Relaxed structures: Fr2MoOCl5

One point defect at a time was put into Fr2MoOCl5: O vacancy; Cl interstitial; Mo interstitial. The perfect cell has 36 atoms. Its lattice was held, and the atoms relaxed.

Fr2MoOCl5 (I4mm), spin-polarized, relaxed in r2SCAN:
{"group": "I4mm", "cell": {"a": 7.353, "c": 10.592}, "sites": [["Cl", "2a", 0, 0, 0.5269], ["Cl", "8c", 0.2309, 0.2309, 0.7504], ["Fr", "4b", 0, 0.5, 0.0011], ["Mo", "2a", 0, 0, 0.7697], ["O", "2a", 0, 0, 0.9282]]}

Fr2MoOCl5 (I4mm), spin-polarized, relaxed in r2SCAN+rVV10:
{"group": "I4mm", "cell": {"a": 7.186, "c": 10.44}, "sites": [["Cl", "2a", 0, 0, 0.5245], ["Cl", "8c", 0.2357, 0.2357, 0.75], ["Fr", "4b", 0, 0.5, 0.0009], ["Mo", "2a", 0, 0, 0.7707], ["O", "2a", 0, 0, 0.9317]]}

A neutral O vacancy in Fr2MoOCl5 (I4mm), 36-atom cell, spin-polarized, relaxed in r2SCAN:
{"group": "I4mm", "cell": {"a": 10.399, "c": 21.184}, "sites": [["Cl", "2a", 0, 0, 0.2468], ["Cl", "2a", 0, 0, 0.7361], ["Cl", "4b", 0, 0.5, 0.4856], ["Cl", "8d", 0, 0.2305, 0.6246], ["Cl", "8d", 0, 0.2315, 0.1217], ["Cl", "8d", 0, 0.2689, 0.3738], ["Cl", "8d", 0, 0.269, 0.8746], ["Fr", "8c", 0.2456, 0.2456, 0.4997], ["Fr", "8c", 0.2484, 0.2484, 0.7476], ["Mo", "2a", 0, 0, 0.1363], ["Mo", "2a", 0, 0, 0.6147], ["Mo", "4b", 0, 0.5, 0.3646], ["O", "2a", 0, 0, 0.5353], ["O", "4b", 0, 0.5, 0.2853]]}

A neutral O vacancy in Fr2MoOCl5 (I4mm), 36-atom cell, spin-polarized, relaxed in r2SCAN+rVV10:
{"group": "I4mm", "cell": {"a": 10.163, "c": 20.88}, "sites": [["Cl", "2a", 0, 0, 0.2482], ["Cl", "2a", 0, 0, 0.7376], ["Cl", "4b", 0, 0.5, 0.4868], ["Cl", "8d", 0, 0.2353, 0.6248], ["Cl", "8d", 0, 0.2365, 0.1219], ["Cl", "8d", 0, 0.264, 0.3737], ["Cl", "8d", 0, 0.2642, 0.8747], ["Fr", "8c", 0.2454, 0.2454, 0.4996], ["Fr", "8c", 0.2486, 0.2486, 0.7477], ["Mo", "2a", 0, 0, 0.1363], ["Mo", "2a", 0, 0, 0.6143], ["Mo", "4b", 0, 0.5, 0.3641], ["O", "2a", 0, 0, 0.5337], ["O", "4b", 0, 0.5, 0.2836]]}

A neutral Cl interstitial in Fr2MoOCl5 (I4mm), 36-atom cell, spin-polarized, relaxed in r2SCAN:
{"group": "I4mm", "cell": {"a": 10.399, "c": 21.184}, "sites": [["Cl", "2a", 0, 0, 0.0034], ["Cl", "2a", 0, 0, 0.479], ["Cl", "2a", 0, 0, 0.6841], ["Cl", "4b", 0, 0.5, 0.2309], ["Cl", "8d", 0, 0.2294, 0.3673], ["Cl", "8d", 0, 0.2324, 0.8898], ["Cl", "8d", 0, 0.2715, 0.1201], ["Cl", "8d", 0, 0.2734, 0.618], ["Fr", "8c", 0.233, 0.233, 0.747], ["Fr", "8c", 0.2425, 0.2425, 0.4984], ["Mo", "2a", 0, 0, 0.3562], ["Mo", "2a", 0, 0, 0.8863], ["Mo", "4b", 0, 0.5, 0.1079], ["O", "2a", 0, 0, 0.2773], ["O", "2a", 0, 0, 0.8078], ["O", "4b", 0, 0.5, 0.0286]]}

A neutral Cl interstitial in Fr2MoOCl5 (I4mm), 36-atom cell, spin-polarized, relaxed in PBEsol:
{"group": "I4mm", "cell": {"a": 10.257, "c": 20.785}, "sites": [["Cl", "2a", 0, 0, 0.0071], ["Cl", "2a", 0, 0, 0.4785], ["Cl", "2a", 0, 0, 0.6786], ["Cl", "4b", 0, 0.5, 0.2315], ["Cl", "8d", 0, 0.2303, 0.3662], ["Cl", "8d", 0, 0.2335, 0.8924], ["Cl", "8d", 0, 0.2705, 0.12], ["Cl", "8d", 0, 0.2728, 0.6188], ["Fr", "8c", 0.2284, 0.2284, 0.7465], ["Fr", "8c", 0.2407, 0.2407, 0.4988], ["Mo", "2a", 0, 0, 0.3546], ["Mo", "2a", 0, 0, 0.8889], ["Mo", "4b", 0, 0.5, 0.1074], ["O", "2a", 0, 0, 0.2739], ["O", "2a", 0, 0, 0.8085], ["O", "4b", 0, 0.5, 0.0262]]}

A neutral Cl interstitial in Fr2MoOCl5 (I4mm), 36-atom cell, spin-polarized, relaxed in r2SCAN+rVV10:
{"group": "I4mm", "cell": {"a": 10.163, "c": 20.88}, "sites": [["Cl", "2a", 0, 0, 0.0038], ["Cl", "2a", 0, 0, 0.4814], ["Cl", "2a", 0, 0, 0.6851], ["Cl", "4b", 0, 0.5, 0.2325], ["Cl", "8d", 0, 0.2344, 0.3682], ["Cl", "8d", 0, 0.2376, 0.8882], ["Cl", "8d", 0, 0.2665, 0.1207], ["Cl", "8d", 0, 0.2691, 0.6178], ["Fr", "8c", 0.2354, 0.2354, 0.7475], ["Fr", "8c", 0.2434, 0.2434, 0.4985], ["Mo", "2a", 0, 0, 0.3568], ["Mo", "2a", 0, 0, 0.8854], ["Mo", "4b", 0, 0.5, 0.1073], ["O", "2a", 0, 0, 0.2767], ["O", "2a", 0, 0, 0.8058], ["O", "4b", 0, 0.5, 0.0267]]}

A neutral Mo interstitial in Fr2MoOCl5 (I4mm), 36-atom cell, spin-polarized, relaxed in r2SCAN:
{"group": "I4mm", "cell": {"a": 10.399, "c": 21.184}, "sites": [["Cl", "2a", 0, 0, 0.5331], ["Cl", "2a", 0, 0, 0.9544], ["Cl", "4b", 0, 0.5, 0.2413], ["Cl", "8d", 0, 0.2238, 0.3905], ["Cl", "8d", 0, 0.2279, 0.846], ["Cl", "8d", 0, 0.252, 0.6358], ["Cl", "8d", 0, 0.2641, 0.1281], ["Fr", "8c", 0.2284, 0.2284, 0.2504], ["Fr", "8c", 0.2376, 0.2376, 0.0022], ["Mo", "2a", 0, 0, 0.3654], ["Mo", "2a", 0, 0, 0.6484], ["Mo", "2a", 0, 0, 0.8309], ["Mo", "4b", 0, 0.5, 0.1232], ["O", "2a", 0, 0, 0.2866], ["O", "2a", 0, 0, 0.7448], ["O", "4b", 0, 0.5, 0.0439]]}

A neutral Mo interstitial in Fr2MoOCl5 (I4mm), 36-atom cell, spin-polarized, relaxed in PBEsol:
{"group": "I4mm", "cell": {"a": 10.257, "c": 20.785}, "sites": [["Cl", "2a", 0, 0, 0.5334], ["Cl", "2a", 0, 0, 0.9553], ["Cl", "4b", 0, 0.5, 0.242], ["Cl", "8d", 0, 0.2249, 0.3903], ["Cl", "8d", 0, 0.23, 0.8467], ["Cl", "8d", 0, 0.2503, 0.6363], ["Cl", "8d", 0, 0.2639, 0.1283], ["Fr", "8c", 0.2296, 0.2296, 0.251], ["Fr", "8c", 0.2377, 0.2377, 0.0009], ["Mo", "2a", 0, 0, 0.3643], ["Mo", "2a", 0, 0, 0.6502], ["Mo", "2a", 0, 0, 0.8322], ["Mo", "4b", 0, 0.5, 0.1235], ["O", "2a", 0, 0, 0.2837], ["O", "2a", 0, 0, 0.743], ["O", "4b", 0, 0.5, 0.0422]]}

A neutral Mo interstitial in Fr2MoOCl5 (I4mm), 36-atom cell, spin-polarized, relaxed in r2SCAN+rVV10:
{"group": "I4mm", "cell": {"a": 10.163, "c": 20.88}, "sites": [["Cl", "2a", 0, 0, 0.5311], ["Cl", "2a", 0, 0, 0.9593], ["Cl", "4b", 0, 0.5, 0.2417], ["Cl", "8d", 0, 0.2291, 0.3887], ["Cl", "8d", 0, 0.2332, 0.8507], ["Cl", "8d", 0, 0.2517, 0.6349], ["Cl", "8d", 0, 0.2596, 0.1271], ["Fr", "8c", 0.2297, 0.2297, 0.2509], ["Fr", "8c", 0.2384, 0.2384, 0.0011], ["Mo", "2a", 0, 0, 0.3643], ["Mo", "2a", 0, 0, 0.6492], ["Mo", "2a", 0, 0, 0.8349], ["Mo", "4b", 0, 0.5, 0.1215], ["O", "2a", 0, 0, 0.2843], ["O", "2a", 0, 0, 0.7465], ["O", "4b", 0, 0.5, 0.0408]]}
